Relaxed structures: P63/mmc Na3As(10-11) on Fm-3m RbBr(100)

2 cells of Na3As(10-11) on 4 of RbBr(100), with [1-210] along [011]; the film is strained by −2.3% and −3.2% in the plane and +2.4% along its normal. The learned potential PET-MAD placed the film on the substrate, for up to three pairs of terminations. DFT then relaxed up to 6 Å on each side of the interface, with the rest of the substrate held and the rest of the film rigid, and the same atoms of each slab alone.

The interface (24 As, 24 Br, 72 Na and 24 Rb atoms), relaxed in r2SCAN+rVV10:
144
Lattice="4.8483 0 0 0 19.3932 0 0 0 56" pbc="T T F"
Br 4.847 -0.001 6.861
Rb 2.424 2.425 6.861
Br 4.847 4.847 6.861
Rb 2.424 7.273 6.861
Br 4.847 9.696 6.861
Rb 2.424 12.121 6.861
Br 4.847 14.544 6.861
Rb 2.424 16.969 6.861
Rb 0.011 0.009 10.276
Br 2.419 2.424 10.284
Rb 0.011 4.857 10.276
Br 2.419 7.273 10.284
Rb 0.011 9.705 10.276
Br 2.419 12.121 10.284
Rb 0.011 14.554 10.276
Br 2.419 16.969 10.284
Br 0 0 13.715
Rb 2.424 2.424 13.715
Br 0 4.848 13.715
Rb 2.424 7.272 13.715
Br 0 9.697 13.715
Rb 2.424 12.121 13.715
Br 0 14.545 13.715
Rb 2.424 16.969 13.715
Rb 0 0 17.143
Br 2.424 2.424 17.143
Rb 0 4.848 17.143
Br 2.424 7.272 17.143
Rb 0 9.697 17.143
Br 2.424 12.121 17.143
Rb 0 14.545 17.143
Br 2.424 16.969 17.143
Br 0.005 4.903 20.483
Br 0.035 14.603 20.48
Rb 2.425 2.455 20.576
Rb 2.434 7.358 20.59
Rb 2.462 12.146 20.556
Rb 2.454 17.052 20.588
Br 0.013 0.057 20.671
Br 0.026 9.749 20.664
Rb 0.244 14.665 23.748
Rb 4.679 4.994 23.751
Br 2.276 2.692 24.046
Br 2.64 12.364 23.985
Br 2.346 7.25 24.091
Br 2.578 16.941 24.088
Rb 4.8 0.109 24.264
Rb 0.134 9.824 24.273
Na 3.533 2.653 26.694
Na 1.501 5.472 26.706
Na 1.542 12.369 26.69
Na 3.531 15.28 26.725
Na 3.603 8.07 27.021
Na 1.414 17.779 27.034
As 3.807 0.007 27.68
As 1.219 9.72 27.671
As 3.874 5.229 28.219
As 1.159 14.931 28.223
Na 1.363 0.82 28.844
Na 3.666 10.509 28.843
Na 1.209 7.3 29.128
Na 3.825 17.003 29.176
Na 3.815 2.641 29.726
Na 1.211 12.326 29.718
Na 3.652 14.164 30.019
Na 1.377 4.486 30.05
Na 3.744 0.028 30.93
Na 1.287 9.717 30.922
Na 3.733 6.37 30.987
Na 1.303 16.036 31.002
As 1.324 1.972 31.554
As 3.704 11.666 31.553
As 1.306 7.129 32.309
As 3.73 16.825 32.309
Na 3.726 2.552 32.894
Na 3.728 9.044 32.896
Na 1.302 12.249 32.894
Na 1.304 18.741 32.896
Na 1.303 4.498 33.566
Na 3.727 14.194 33.566
Na 3.727 6.41 34.27
Na 1.302 16.106 34.27
Na 1.301 1.864 34.937
Na 1.305 8.348 34.946
Na 3.725 11.56 34.937
Na 3.729 18.044 34.946
As 3.726 3.779 35.529
As 1.302 13.476 35.529
As 3.73 8.981 36.305
As 1.306 18.678 36.305
Na 3.728 1.2 36.891
Na 1.302 4.405 36.89
Na 1.304 10.897 36.891
Na 3.726 14.102 36.89
Na 3.727 6.351 37.562
Na 1.303 16.047 37.562
Na 1.302 8.262 38.266
Na 3.727 17.959 38.266
Na 1.305 0.504 38.941
Na 3.725 3.716 38.933
Na 3.729 10.201 38.941
Na 1.301 13.413 38.933
As 1.302 5.632 39.525
As 3.726 15.329 39.525
As 3.73 1.138 40.301
As 1.306 10.834 40.301
Na 1.304 3.053 40.887
Na 3.726 6.258 40.886
Na 3.728 12.75 40.887
Na 1.302 15.954 40.886
Na 1.303 8.203 41.558
Na 3.727 17.9 41.558
Na 1.302 0.419 42.262
Na 3.727 10.115 42.262
Na 3.729 2.357 42.937
Na 1.301 5.569 42.929
Na 1.305 12.054 42.937
Na 3.725 15.266 42.929
As 3.726 7.485 43.52
As 1.302 17.181 43.52
As 1.306 2.99 44.297
As 3.73 12.687 44.297
Na 1.302 8.249 44.824
Na 3.726 17.946 44.824
Na 3.73 4.906 44.882
Na 1.306 14.603 44.882
Na 1.302 0.467 45.757
Na 3.727 10.164 45.757
Na 3.728 2.316 46.123
Na 1.304 12.012 46.123
Na 3.721 7.351 46.674
Na 1.297 17.048 46.674
Na 1.307 4.144 46.941
Na 3.731 13.84 46.941
As 1.302 9.409 47.603
As 3.726 19.105 47.603
As 3.731 4.938 48.081
As 1.306 14.634 48.081
Na 1.304 6.354 48.936
Na 3.728 16.05 48.936
Na 3.724 9.17 49.07
Na 1.3 18.866 49.07
Na 3.729 2.366 49.192
Na 1.304 12.062 49.192

The strained slab of P63/mmc Na3As(10-11) alone (24 As and 72 Na atoms), relaxed in r2SCAN+rVV10:
96
Lattice="4.8483 0 0 0 19.3932 0 0 0 35.84" pbc="T T F"
Na 3.741 2.618 6.657
Na 1.31 12.307 6.656
Na 1.31 5.494 6.752
Na 3.725 15.158 6.759
Na 3.738 8.346 6.893
Na 1.311 18.05 6.886
As 3.733 0.053 7.78
As 1.314 9.744 7.78
As 3.734 5.255 8.222
As 1.303 14.948 8.224
Na 1.309 0.834 8.937
Na 3.738 10.525 8.938
Na 3.753 17.002 9.133
Na 1.322 7.312 9.157
Na 3.732 2.644 9.725
Na 1.31 12.347 9.736
Na 1.308 4.495 10.051
Na 3.731 14.199 10.078
Na 3.735 0.036 10.962
Na 3.737 6.367 11.01
Na 1.312 9.735 10.964
Na 1.316 16.088 10.996
As 1.307 2.01 11.585
As 3.731 11.704 11.589
As 1.312 7.146 12.301
As 3.736 16.842 12.301
Na 3.732 2.569 12.886
Na 3.735 9.061 12.887
Na 1.308 12.266 12.886
Na 1.311 18.758 12.887
Na 1.31 4.515 13.559
Na 3.734 14.211 13.559
Na 3.733 6.427 14.262
Na 1.309 16.123 14.262
Na 1.307 1.881 14.929
Na 1.312 8.365 14.938
Na 3.732 11.577 14.929
Na 3.736 18.061 14.938
As 3.733 3.796 15.521
As 1.309 13.493 15.521
As 3.736 8.998 16.297
As 1.312 18.695 16.297
Na 3.735 1.217 16.883
Na 1.308 4.422 16.882
Na 1.311 10.914 16.883
Na 3.732 14.119 16.882
Na 3.734 6.368 17.554
Na 1.31 16.064 17.554
Na 1.309 8.28 18.258
Na 3.733 17.976 18.258
Na 1.312 0.521 18.933
Na 3.732 3.733 18.925
Na 3.736 10.218 18.933
Na 1.307 13.43 18.925
As 1.309 5.649 19.517
As 3.733 15.346 19.517
As 3.736 1.155 20.293
As 1.312 10.851 20.293
Na 1.311 3.07 20.879
Na 3.732 6.275 20.878
Na 3.735 12.767 20.879
Na 1.308 15.971 20.878
Na 1.31 8.22 21.55
Na 3.734 17.917 21.55
Na 1.309 0.436 22.254
Na 3.733 10.132 22.254
Na 3.736 2.374 22.929
Na 1.307 5.586 22.921
Na 1.312 12.07 22.929
Na 3.732 15.283 22.921
As 3.733 7.502 23.512
As 1.309 17.198 23.512
As 1.312 3.007 24.289
As 3.736 12.704 24.289
Na 1.308 8.266 24.816
Na 3.732 17.963 24.816
Na 3.737 4.923 24.874
Na 1.313 14.62 24.874
Na 1.309 0.484 25.749
Na 3.733 10.181 25.749
Na 3.735 2.333 26.115
Na 1.31 12.03 26.115
Na 3.728 7.368 26.666
Na 1.304 17.065 26.666
Na 1.313 4.161 26.933
Na 3.738 13.857 26.933
As 1.309 9.426 27.595
As 3.733 19.122 27.595
As 3.737 4.955 28.073
As 1.313 14.651 28.073
Na 1.31 6.371 28.928
Na 3.735 16.067 28.928
Na 3.731 9.187 29.062
Na 1.307 18.883 29.062
Na 3.735 2.383 29.184
Na 1.311 12.079 29.184

The interface (24 As, 24 Br, 72 Na and 24 Rb atoms), relaxed in r2SCAN+rVV10:
144
Lattice="4.8483 0 0 0 19.3932 0 0 0 56" pbc="T T F"
Br 4.847 -0.001 6.604
Rb 2.424 2.425 6.604
Br 4.847 4.847 6.604
Rb 2.424 7.273 6.604
Br 4.847 9.696 6.604
Rb 2.424 12.121 6.604
Br 4.847 14.544 6.604
Rb 2.424 16.969 6.604
Rb 0.011 0.009 10.018
Br 2.419 2.424 10.026
Rb 0.011 4.857 10.018
Br 2.419 7.273 10.026
Rb 0.011 9.705 10.018
Br 2.419 12.121 10.026
Rb 0.011 14.554 10.018
Br 2.419 16.969 10.026
Br 0 0 13.458
Rb 2.424 2.424 13.458
Br 0 4.848 13.458
Rb 2.424 7.272 13.458
Br 0 9.697 13.458
Rb 2.424 12.121 13.458
Br 0 14.545 13.458
Rb 2.424 16.969 13.458
Rb 0 0 16.886
Br 2.424 2.424 16.886
Rb 0 4.848 16.886
Br 2.424 7.272 16.886
Rb 0 9.697 16.886
Br 2.424 12.121 16.886
Rb 0 14.545 16.886
Br 2.424 16.969 16.886
Rb 2.496 2.486 20.256
Br 0.071 4.92 20.311
Rb 2.404 12.181 20.254
Br 4.83 14.615 20.31
Br 0.045 0.062 20.357
Rb 2.469 7.344 20.364
Br 0.006 9.76 20.356
Rb 2.431 17.038 20.363
Br 2.9 2.634 23.611
Br 2.058 12.327 23.611
Rb 0.448 4.913 23.688
Rb 4.507 14.607 23.689
Rb 0.461 0.267 23.828
Rb 4.501 9.959 23.831
Br 2.697 7.238 23.879
Br 2.253 16.928 23.878
Na 3.329 2.097 26.42
Na 1.647 11.789 26.416
Na 3.537 5.837 26.562
Na 1.458 8.377 26.637
Na 1.431 15.536 26.562
Na 3.514 18.075 26.629
As 1.055 0.519 27.334
As 3.921 10.217 27.339
As 1.162 5.806 28.074
As 3.809 15.51 28.075
Na 3.811 7.771 28.922
Na 1.169 17.468 28.918
Na 3.557 0.643 29.025
Na 1.087 3.032 28.969
Na 1.421 10.354 29.025
Na 3.89 12.736 28.969
Na 3.598 4.898 29.823
Na 1.379 14.602 29.831
Na 1.272 6.773 30.826
Na 3.708 16.473 30.826
Na 1.217 0.649 30.892
Na 3.76 10.345 30.887
As 3.676 2.426 31.329
As 1.298 12.126 31.331
As 3.702 7.652 32.09
As 1.278 17.349 32.09
Na 1.274 3.076 32.675
Na 1.276 9.568 32.676
Na 3.698 12.772 32.675
Na 3.701 19.264 32.676
Na 3.7 5.021 33.347
Na 1.276 14.718 33.347
Na 1.275 6.933 34.051
Na 3.699 16.63 34.051
Na 3.697 2.387 34.718
Na 3.702 8.871 34.726
Na 1.273 12.084 34.718
Na 1.277 18.568 34.726
As 1.275 4.303 35.309
As 3.699 13.999 35.309
As 1.278 9.505 36.086
As 3.702 19.201 36.086
Na 1.276 1.724 36.672
Na 3.698 4.928 36.67
Na 3.701 11.42 36.672
Na 1.274 14.625 36.67
Na 1.276 6.874 37.343
Na 3.7 16.571 37.343
Na 3.699 8.786 38.047
Na 1.275 18.483 38.047
Na 3.702 1.028 38.722
Na 1.273 4.24 38.714
Na 1.277 10.724 38.722
Na 3.697 13.936 38.714
As 3.699 6.155 39.305
As 1.275 15.852 39.305
As 1.278 1.661 40.082
As 3.702 11.357 40.082
Na 3.701 3.576 40.668
Na 1.274 6.781 40.666
Na 1.276 13.273 40.668
Na 3.698 16.478 40.666
Na 3.7 8.727 41.339
Na 1.276 18.423 41.339
Na 3.699 0.942 42.043
Na 1.275 10.639 42.043
Na 1.277 2.88 42.718
Na 3.697 6.093 42.71
Na 3.702 12.577 42.718
Na 1.273 15.789 42.71
As 1.275 8.008 43.301
As 3.699 17.705 43.301
As 3.702 3.514 44.078
As 1.278 13.21 44.078
Na 1.277 5.296 44.513
Na 3.701 14.993 44.513
Na 3.699 8.764 44.554
Na 1.275 18.461 44.554
Na 3.703 0.968 45.384
Na 1.278 10.665 45.384
Na 1.277 2.869 46.512
Na 3.705 5.122 46.484
Na 3.701 12.566 46.512
Na 1.28 14.819 46.484
Na 1.275 7.887 46.562
Na 3.699 17.583 46.562
As 1.272 0.068 47.236
As 3.696 9.765 47.236
As 1.279 5.405 48.153
As 3.703 15.102 48.153
Na 3.693 0.535 48.669
Na 1.268 10.232 48.669
Na 3.702 7.324 48.764
Na 1.277 17.021 48.764
Na 3.705 4.311 49.412
Na 1.281 14.007 49.412

The strained slab of P63/mmc Na3As(10-11) alone (24 As and 72 Na atoms), relaxed in r2SCAN+rVV10:
96
Lattice="4.8483 0 0 0 19.3932 0 0 0 38.4" pbc="T T F"
Na 3.701 1.637 7.482
Na 1.287 11.331 7.484
Na 1.282 8.316 8.143
Na 3.698 18.009 8.135
Na 3.701 5.433 8.238
Na 1.268 15.118 8.228
As 1.276 0.545 8.744
As 3.709 10.241 8.747
As 1.277 5.879 9.674
As 3.689 15.576 9.67
Na 1.282 17.456 10.341
Na 3.7 0.823 10.423
Na 1.282 3.072 10.392
Na 3.702 7.767 10.362
Na 1.281 10.519 10.428
Na 3.699 12.773 10.394
Na 3.705 4.963 11.507
Na 1.283 14.672 11.521
Na 3.706 16.598 12.344
Na 1.282 0.654 12.382
Na 1.281 6.88 12.353
Na 3.712 10.349 12.385
As 3.703 2.419 12.848
As 1.28 12.12 12.849
As 3.707 7.659 13.596
As 1.283 17.355 13.596
Na 1.279 3.082 14.181
Na 1.282 9.574 14.183
Na 3.703 12.779 14.181
Na 3.706 19.271 14.183
Na 3.705 5.028 14.854
Na 1.281 14.725 14.854
Na 1.28 6.94 15.557
Na 3.704 16.637 15.557
Na 3.702 2.394 16.224
Na 3.707 8.878 16.233
Na 1.278 12.09 16.224
Na 1.283 18.575 16.233
As 1.28 4.309 16.816
As 3.704 14.006 16.816
As 1.283 9.512 17.592
As 3.707 19.208 17.592
Na 1.282 1.731 18.178
Na 3.703 4.935 18.177
Na 3.706 11.427 18.178
Na 1.279 14.632 18.177
Na 1.281 6.881 18.849
Na 3.705 16.577 18.849
Na 3.704 8.793 19.553
Na 1.28 18.489 19.553
Na 3.707 1.034 20.228
Na 1.278 4.247 20.22
Na 1.283 10.731 20.228
Na 3.702 13.943 20.22
As 3.704 6.162 20.812
As 1.28 15.859 20.812
As 1.283 1.668 21.588
As 3.707 11.364 21.588
Na 3.706 3.583 22.174
Na 1.279 6.788 22.173
Na 1.282 13.28 22.174
Na 3.703 16.485 22.173
Na 3.705 8.733 22.845
Na 1.281 18.43 22.845
Na 3.704 0.949 23.549
Na 1.28 10.645 23.549
Na 1.283 2.887 24.224
Na 3.702 6.099 24.216
Na 3.707 12.584 24.224
Na 1.278 15.796 24.216
As 1.28 8.015 24.808
As 3.704 17.712 24.808
As 3.707 3.521 25.584
As 1.283 13.217 25.584
Na 1.282 5.303 26.02
Na 3.707 15 26.02
Na 3.704 8.771 26.06
Na 1.28 18.468 26.06
Na 3.708 0.975 26.89
Na 1.284 10.671 26.89
Na 1.282 2.876 28.019
Na 3.71 5.129 27.99
Na 3.706 12.572 28.019
Na 1.286 14.825 27.99
Na 1.28 7.894 28.069
Na 3.704 17.59 28.069
As 1.278 0.075 28.742
As 3.702 9.772 28.742
As 1.284 5.412 29.659
As 3.708 15.109 29.659
Na 3.698 0.542 30.175
Na 1.274 10.239 30.175
Na 3.707 7.331 30.27
Na 1.283 17.028 30.27
Na 3.71 4.317 30.918
Na 1.286 14.014 30.918
